Relaxed structures from a DFT study of an O vacancy holding one H in amorphous InGaZnO4 (cooled at 3 K/ps)

They can include metastable forms and reference structures, such as a clean host or a free molecule. Learned potentials proposed many of the starting structures, and made any amorphous part.

A periodic cell (Ga24HIn24O95Zn24, charge +1), relaxed in HSE06:
168
Lattice="12.9457 0 0 0 12.9457 0 0 0 12.9457" pbc="T T T"
In 11.024 8.377 0.03
Zn 3.274 7.863 0.143
Zn 0.983 2.517 0.238
O 2.17 6.234 0.176
O 8.154 12.814 0.285
O 12.279 6.649 0.445
O 5.188 7.887 0.451
Ga 4.396 12.496 0.63
Ga 11.68 4.82 0.863
O 9.421 7.463 0.898
In 2.134 10.363 0.914
Ga 9.712 0.589 1.005
O 5.057 4.461 0.991
Zn 12.279 11.503 1.023
Zn 7.058 1.386 1.069
Ga 8.965 3.703 1.441
O 11.97 9.574 1.364
Zn 5.58 9.725 1.393
O 7.558 9.778 1.454
In 4.199 2.545 1.612
In 6.155 6.098 1.692
O 3.471 0.648 1.821
O 4.04 10.962 1.755
O 10.773 12.345 1.84
In 0.906 6.791 1.969
O 2.421 8.417 1.956
O 0.693 2.009 2.066
O 1.028 11.633 2.081
O 9.04 1.911 2.192
Ga 8.586 8.474 2.169
O 10.501 4.43 2.296
O 7.678 4.709 2.309
O 0.093 4.856 2.279
Zn 1.722 0.49 2.573
O 5.949 1.851 2.551
Ga 1.06 3.484 3.031
O 2.924 3.637 2.984
O 7.43 7.257 3.021
Ga 11.723 9.217 3.139
O 4.705 6.455 3.291
O 4.938 9.116 3.395
O 12.714 7.747 3.455
Ga 3.41 7.965 3.457
O 9.856 8.948 3.499
O 2.055 6.233 3.657
Zn 4.408 11.011 3.707
Zn 10.864 12.157 3.703
Zn 11.445 4.545 3.942
Ga 3.506 5.142 3.856
Ga 5.869 0.915 4.107
O 12.093 10.706 4.121
Zn 0.956 11.324 4.093
Zn 9.178 1.857 4.158
In 8.224 5.216 4.201
O 5.902 12.041 4.379
H 9.606 7.414 4.472
In 6.266 8.078 4.522
O 1.2 0.314 4.606
O 0.116 3.415 4.662
O 4.222 1.418 4.846
O 2.807 11.088 4.812
O 9.617 3.71 4.872
O 10.94 0.816 4.962
O 7.476 1.316 4.999
O 2.692 8.22 5.094
O 9.376 11.586 5.087
O 9.239 6.84 5.172
In 0.778 7.169 5.213
Ga 9.527 9.675 5.29
O 11.791 5.856 5.434
O 7.622 9.509 5.362
O 3.901 4.6 5.532
O 6.816 4.624 5.514
In 12.872 1.579 5.644
Zn 7.347 11.708 5.625
In 2.963 12.943 5.907
Ga 3.783 2.83 5.966
Zn 6.931 2.776 6.141
Ga 10.376 12.571 6.329
O 6.027 7.418 6.401
O 0.352 8.83 6.441
Zn 12.835 4.462 6.465
In 2.278 9.677 6.475
O 2.232 2.075 6.65
Ga 10.544 6.585 6.561
Ga 9.79 3.663 6.724
O 1.182 5.763 6.748
In 5.416 5.443 6.829
O 11.53 3.139 7.025
O 11.702 11.496 7.004
O 5.227 2.843 7.14
In 11.471 9.444 7.278
In 7.179 9.011 7.363
O 2.047 11.55 7.353
O 4.395 0.028 7.51
O 8.364 2.828 7.471
O 9.606 5.332 7.493
O 7.719 11.321 7.546
O 0.004 1.031 7.739
O 9.85 0.556 7.78
O 3.104 8.346 7.882
O 11.24 7.456 8.066
O 3.867 5.48 8.344
In 2.125 6.549 8.3
Ga 4.924 1.528 8.448
O 5.629 9.722 8.447
In 0.221 11.959 8.412
Zn 11.237 1.743 8.494
In 1.66 1.881 8.713
O 6.443 5.38 8.715
O 8.226 7.952 8.726
Zn 6.323 11.479 8.871
Zn 3.378 11.96 8.914
In 8.375 5.89 9.089
Ga 7.92 2.595 9.201
Ga 4.303 8.764 9.18
O 10.032 10.033 9.251
O 0.115 10.058 9.265
In 9.308 12.159 9.261
O 3.524 1.976 9.497
O 6.291 1.899 9.594
O 1.694 12.761 9.739
Ga 4.967 5.617 9.777
Ga 11.311 7.037 9.857
O 1.35 3.506 9.954
O 3.363 10.141 10
O 5.114 12.385 10.042
O 11.352 12.466 9.995
O 1.829 7.316 10.137
O 11.345 2.654 10.209
O 8.48 4.092 10.159
O 8.683 1.302 10.33
O 12.375 5.639 10.309
Ga 8.917 8.858 10.259
Zn 1.595 9.295 10.34
O 4.984 7.432 10.394
O 7.752 11.655 10.538
O 9.595 6.985 10.65
Ga 12.668 3.847 10.697
In 11.612 10.469 10.742
Zn 3.195 3.058 10.968
O 12.043 8.252 11.097
In 6.694 0.472 11.156
O 4.671 4.534 11.211
Zn 11.757 0.866 11.338
Zn 4.452 11.026 11.295
O 7.417 8.93 11.382
In 9.545 2.887 11.533
Ga 1.415 12.55 11.567
In 0.671 6.752 11.708
Ga 6.189 7.681 11.822
O 0.624 1.185 11.876
O 9.873 9.861 11.909
O 0.056 11.359 12.138
Zn 6.313 4.144 12.325
O 1.909 8.992 12.312
Zn 8.946 6.176 12.443
O 2.934 11.907 12.415
O 12.773 3.98 12.537
O 6.988 6.1 12.462
In 7.886 10.767 12.545
O 10.603 1.541 12.706
O 5.699 11.076 12.727
O 5.462 0.94 12.806
O 9.953 4.56 12.824
O 2.884 3.032 12.869
O 7.763 2.99 12.926
Zn 3.463 4.893 12.894

A periodic cell (Ga24HIn24O95Zn24, charge +1), relaxed in r2SCAN:
168
Lattice="12.9457 0 0 0 12.9457 0 0 0 12.9457" pbc="T T T"
O 2.164 6.223 0.203
Zn 3.313 7.836 0.157
In 11.013 8.416 0.154
O 8.125 12.793 0.224
Zn 0.966 2.466 0.322
O 5.223 7.823 0.433
O 12.258 6.625 0.482
Ga 4.399 12.437 0.644
O 5.009 4.406 0.938
Ga 11.636 4.828 0.902
O 9.423 7.38 0.924
In 2.046 10.335 0.871
Ga 9.71 0.523 0.976
Zn 7.029 1.368 1.007
Zn 12.232 11.433 1.018
Ga 8.969 3.626 1.356
O 12.241 9.477 1.431
Zn 5.562 9.67 1.397
In 4.181 2.516 1.575
In 6.151 6.034 1.59
O 7.515 9.64 1.568
O 4.031 10.913 1.755
O 3.492 0.607 1.852
O 2.386 8.419 1.921
O 10.745 12.281 1.858
In 0.873 6.789 1.972
O 7.556 4.52 2.131
O 1.018 11.643 2.089
O 9.083 1.875 2.164
O 0.656 1.981 2.153
Ga 8.598 8.349 2.235
O 10.38 4.528 2.342
O 0.017 4.855 2.383
O 5.973 1.881 2.511
Zn 1.736 0.467 2.576
O 2.9 3.601 2.993
Ga 1.03 3.482 3.083
O 7.577 7.003 3.126
Ga 11.788 9.201 3.193
O 4.767 6.405 3.259
Ga 3.341 7.954 3.434
O 4.901 9.04 3.362
O 9.901 9.065 3.37
O 12.701 7.683 3.521
O 2.123 6.257 3.612
Zn 4.496 10.954 3.714
Zn 10.932 12.104 3.709
Ga 3.535 5.111 3.824
Zn 11.432 4.65 3.943
Ga 5.86 0.885 4.01
In 8.166 5.022 3.991
Zn 9.304 1.822 4.138
Zn 1.033 11.283 4.078
O 12.163 10.686 4.183
O 5.948 12.042 4.395
In 6.15 7.843 4.452
O 1.261 0.274 4.599
O 0.082 3.446 4.724
O 4.26 1.389 4.837
O 9.608 3.716 4.839
O 2.878 11.061 4.827
O 10.994 0.767 4.933
O 7.535 1.251 4.909
O 2.654 8.242 5.08
O 7.519 9.275 5.113
Ga 9.299 9.641 5.061
O 9.392 11.52 5.158
In 0.774 7.169 5.251
O 6.814 4.532 5.414
O 3.91 4.579 5.511
O 11.648 5.914 5.471
In 0.005 1.565 5.599
Zn 7.443 12.236 5.724
Ga 3.798 2.811 5.925
In 3.014 12.908 5.919
Zn 6.956 2.687 6.076
O 10.295 8.587 6.198
Ga 10.498 12.498 6.337
O 6.015 7.268 6.394
Zn 12.73 4.537 6.523
In 2.317 9.693 6.508
O 2.279 2.029 6.634
Ga 9.681 3.877 6.707
O 1.217 5.693 6.688
Ga 10.591 6.828 6.671
O 0.456 8.715 6.656
In 5.449 5.3 6.863
O 11.733 11.348 7.037
O 5.261 2.83 7.109
O 11.385 3.378 7.161
O 9.282 5.636 7.197
In 7.193 8.847 7.218
O 8.352 2.844 7.409
O 2.041 11.584 7.391
H 8.433 10.127 7.46
O 7.593 12.425 7.63
O 4.462 12.934 7.571
O 10.061 0.613 7.724
O 12.942 1.105 7.696
In 11.695 9.355 7.729
O 3.195 8.335 7.848
In 2.109 6.585 8.25
O 5.639 9.819 8.21
O 3.841 5.457 8.339
O 11.411 7.298 8.277
Zn 6.061 11.684 8.407
Ga 4.966 1.556 8.467
Zn 11.26 1.912 8.464
In 0.165 12.028 8.467
In 1.663 1.917 8.699
O 6.434 5.257 8.763
O 7.92 7.935 8.943
Zn 3.341 11.977 8.982
Ga 7.906 2.484 9.127
In 8.354 5.879 9.14
Ga 4.418 8.814 9.096
In 9.263 12.271 9.157
O 10.135 9.964 9.34
O 0.135 10.085 9.347
O 3.533 1.958 9.486
O 6.269 1.93 9.678
Ga 4.941 5.635 9.771
O 1.688 12.794 9.767
O 1.369 3.478 10.023
O 8.599 3.948 10.01
Ga 8.478 9.354 9.995
O 3.433 10.148 9.971
O 11.406 12.446 9.984
Ga 11.25 6.937 10.052
O 1.848 7.349 10.094
O 5.21 12.297 10.065
O 8.641 1.13 10.278
O 11.408 2.633 10.251
O 5.066 7.48 10.344
Zn 1.671 9.306 10.302
O 12.47 5.633 10.46
O 7.971 11.216 10.461
O 9.585 6.621 10.676
Ga 12.706 3.848 10.814
In 11.584 10.488 10.876
Zn 3.181 3.034 10.97
In 6.726 0.332 11.153
O 4.624 4.538 11.202
O 11.964 8.265 11.194
Zn 11.8 0.846 11.313
Zn 4.554 10.937 11.304
In 9.556 2.823 11.474
O 7.622 8.826 11.59
Ga 1.458 12.538 11.606
In 0.71 6.893 11.738
Ga 6.265 7.649 11.796
O 0.63 1.141 11.958
O 0.179 11.283 12.206
Zn 6.275 4.056 12.262
O 1.931 8.916 12.264
O 6.983 6.012 12.417
Zn 8.958 6.13 12.439
O 10.119 10.218 12.407
O 2.987 11.847 12.392
O 10.587 1.46 12.661
O 12.733 3.888 12.659
In 8.015 10.68 12.701
O 5.781 11.015 12.74
O 5.439 0.877 12.794
O 7.74 2.893 12.805
O 9.948 4.46 12.835
O 2.845 2.99 12.868
Zn 3.413 4.868 12.865

A periodic cell (Ga24HIn24O95Zn24, charge +1), relaxed in HSE06:
168
Lattice="12.9457 0 0 0 12.9457 0 0 0 12.9457" pbc="T T T"
In 11.02 8.417 0.149
O 2.164 6.225 0.196
Zn 3.307 7.832 0.164
O 8.137 12.77 0.243
Zn 0.977 2.464 0.309
O 5.223 7.818 0.434
O 12.277 6.625 0.489
Ga 4.402 12.445 0.632
O 5.014 4.411 0.945
Ga 11.654 4.822 0.894
O 9.439 7.385 0.922
In 2.088 10.34 0.879
Ga 9.712 0.52 0.978
Zn 7.03 1.361 0.991
Zn 12.248 11.418 1.026
Ga 8.984 3.624 1.357
O 12.207 9.471 1.443
Zn 5.576 9.674 1.389
In 4.169 2.533 1.594
In 6.151 6.035 1.593
O 7.533 9.625 1.559
O 3.487 0.625 1.816
O 4.051 10.929 1.754
O 2.389 8.422 1.925
O 10.77 12.302 1.857
In 0.882 6.789 1.979
O 0.684 1.993 2.148
O 7.579 4.539 2.133
O 1.042 11.627 2.083
O 9.085 1.874 2.162
Ga 8.61 8.338 2.237
O 10.422 4.487 2.32
O 0.041 4.863 2.39
O 5.956 1.862 2.495
Zn 1.74 0.465 2.566
O 2.906 3.619 3.003
Ga 1.036 3.484 3.088
O 7.575 7 3.13
Ga 11.782 9.19 3.202
O 4.785 6.399 3.266
Ga 3.336 7.959 3.441
O 4.896 9.037 3.367
O 9.899 9.044 3.39
O 12.718 7.684 3.526
O 2.147 6.28 3.616
Zn 4.499 10.954 3.726
Zn 10.923 12.091 3.708
Ga 3.542 5.122 3.84
Zn 11.433 4.671 3.931
Ga 5.861 0.889 4.008
In 8.112 5.013 4.007
Zn 9.294 1.838 4.134
Zn 1.036 11.288 4.074
O 12.167 10.681 4.171
In 6.155 7.855 4.441
O 5.96 12.048 4.383
O 1.263 0.279 4.598
O 0.088 3.426 4.728
O 4.263 1.384 4.843
O 9.58 3.743 4.835
O 2.883 11.074 4.844
O 10.994 0.758 4.941
O 7.525 1.267 4.909
O 2.636 8.276 5.074
O 7.523 9.257 5.127
Ga 9.298 9.63 5.078
O 9.4 11.508 5.163
In 0.78 7.2 5.259
O 6.799 4.527 5.442
O 3.913 4.569 5.52
O 11.638 5.919 5.468
In 12.941 1.548 5.587
Zn 7.451 12.236 5.714
Ga 3.807 2.802 5.934
In 3.004 12.912 5.925
Zn 6.959 2.683 6.11
O 10.304 8.584 6.208
Ga 10.499 12.491 6.342
O 6.01 7.263 6.37
Zn 12.737 4.544 6.492
In 2.307 9.705 6.515
O 2.295 2.017 6.645
Ga 9.682 3.892 6.703
O 1.199 5.737 6.7
Ga 10.601 6.831 6.683
O 0.449 8.74 6.652
In 5.438 5.314 6.866
O 11.729 11.346 7.046
O 5.255 2.811 7.121
O 11.38 3.399 7.159
O 9.293 5.642 7.212
In 7.179 8.824 7.225
O 8.369 2.851 7.424
O 2.019 11.589 7.386
H 8.418 10.104 7.464
O 7.6 12.407 7.624
O 4.449 12.919 7.567
O 10.067 0.601 7.73
O 0 1.107 7.682
In 11.695 9.36 7.735
O 3.184 8.347 7.848
O 5.638 9.798 8.211
O 3.844 5.484 8.343
In 2.115 6.599 8.254
O 11.418 7.307 8.283
Zn 11.261 1.924 8.448
Zn 6.062 11.666 8.392
Ga 4.951 1.534 8.468
In 0.149 12.031 8.471
In 1.662 1.902 8.695
O 6.43 5.283 8.754
O 7.928 7.928 8.941
Zn 3.321 11.97 8.975
Ga 7.899 2.486 9.133
In 8.353 5.875 9.139
Ga 4.406 8.818 9.099
In 9.259 12.282 9.16
O 10.133 9.964 9.339
O 0.119 10.094 9.352
O 3.523 1.938 9.486
O 6.268 1.906 9.658
Ga 4.945 5.648 9.773
O 1.668 12.79 9.766
O 1.354 3.45 10.016
O 8.563 3.948 10.029
Ga 8.477 9.359 9.982
O 3.426 10.148 9.968
O 5.217 12.291 10.047
O 11.396 12.445 9.984
Ga 11.258 6.933 10.053
O 1.826 7.352 10.092
O 11.391 2.643 10.247
O 8.627 1.132 10.28
O 5.065 7.487 10.349
Zn 1.659 9.311 10.314
O 12.476 5.632 10.469
O 7.977 11.224 10.455
O 9.595 6.594 10.662
Ga 12.7 3.844 10.808
In 11.569 10.492 10.872
Zn 3.185 3.037 10.958
In 6.726 0.319 11.128
O 4.625 4.545 11.194
O 11.963 8.255 11.202
Zn 11.788 0.856 11.311
Zn 4.55 10.956 11.296
In 9.543 2.83 11.477
O 7.616 8.833 11.573
Ga 1.442 12.526 11.604
In 0.708 6.89 11.742
Ga 6.266 7.657 11.803
O 0.62 1.124 11.967
O 0.158 11.282 12.193
Zn 6.281 4.071 12.272
O 1.941 8.934 12.277
O 6.984 6.026 12.432
Zn 8.966 6.13 12.436
O 10.111 10.197 12.389
O 2.982 11.85 12.391
O 10.559 1.46 12.649
O 12.737 3.884 12.651
In 8.018 10.675 12.697
O 5.785 10.988 12.731
O 5.467 0.841 12.765
O 7.744 2.9 12.817
O 9.95 4.459 12.831
O 2.861 2.993 12.866
Zn 3.417 4.866 12.863
